Relaxed crystal structures

MnTi2O4 (I41/a), relaxed in r2SCAN+U+rVV10:
{"group": "I4_1/a", "origin": 2, "cell": {"a": 6.092, "c": 8.707}, "sites": [["Mn", "4a", 0, 0.25, 0.125], ["Ti", "8d", 0, 0, 0.5], ["O", "16f", 0.0116, 0.0258, 0.7407]]}

Na2MnO4 (Cmcm), relaxed in r2SCAN+U+rVV10:
{"group": "Cmcm", "cell": {"a": 5.751, "b": 9.039, "c": 7.089}, "sites": [["Na", "4a", 0, 0, 0], ["Na", "4c", 0, 0.6864, 0.25], ["Mn", "4c", 0, 0.3533, 0.25], ["O", "8f", 0, 0.251, 0.0614], ["O", "8g", 0.2332, 0.4595, 0.25]]}

SrLaMnO4 (I4mm), relaxed in r2SCAN+U+rVV10:
{"group": "I4mm", "cell": {"a": 3.822, "c": 12.805}, "sites": [["Mn", "2a", 0, 0, 0], ["La", "2a", 0, 0, 0.3524], ["Sr", "2a", 0, 0, 0.6387], ["O", "2a", 0, 0, 0.1705], ["O", "2a", 0, 0, 0.8284], ["O", "4b", 0.5, 0, 0.9917]]}

CaLaMnO4 (Aem2), relaxed in r2SCAN+U+rVV10:
{"group": "Aem2", "cell": {"a": 5.432, "b": 5.339, "c": 12.419}, "sites": [["Ca", "4c", 0.2338, 0.25, 0], ["La", "4c", 0.2585, 0.25, 0.2873], ["Mn", "4c", 0.2501, 0.25, 0.6335], ["O", "4a", 0, 0, 0.1531], ["O", "4b", 0.5, 0, 0.1281], ["O", "4c", 0.1994, 0.25, 0.4682], ["O", "4c", 0.2918, 0.25, 0.8161]]}

MnScTiO4 (C2/c), relaxed in r2SCAN+U+rVV10:
{"group": "I2/a", "cell": {"a": 6.135, "b": 8.752, "c": 6.205, "beta": 90.4}, "sites": [["Mn", "4e", 0.25, 0.1255, 0], ["Ti", "4b", 0, 0.5, 0], ["Sc", "4c", 0.25, 0.75, 0.25], ["O", "8f", 0.0215, 0.7392, 0], ["O", "8f", 0.2613, 0.9915, 0.2786]]}

MnVO3 (P-1), relaxed in r2SCAN+U+rVV10:
{"group": "P-1", "cell": {"a": 5.507, "b": 5.505, "c": 5.589, "alpha": 53.65, "beta": 55.46, "gamma": 55.21}, "sites": [["Mn", "2i", 0.3664, 0.3622, 0.3534], ["V", "2i", 0.1608, 0.1437, 0.149], ["O", "2i", 0.5645, 0.9477, 0.2178], ["O", "2i", 0.2141, 0.55, 0.972], ["O", "2i", 0.9425, 0.2103, 0.5745]]}
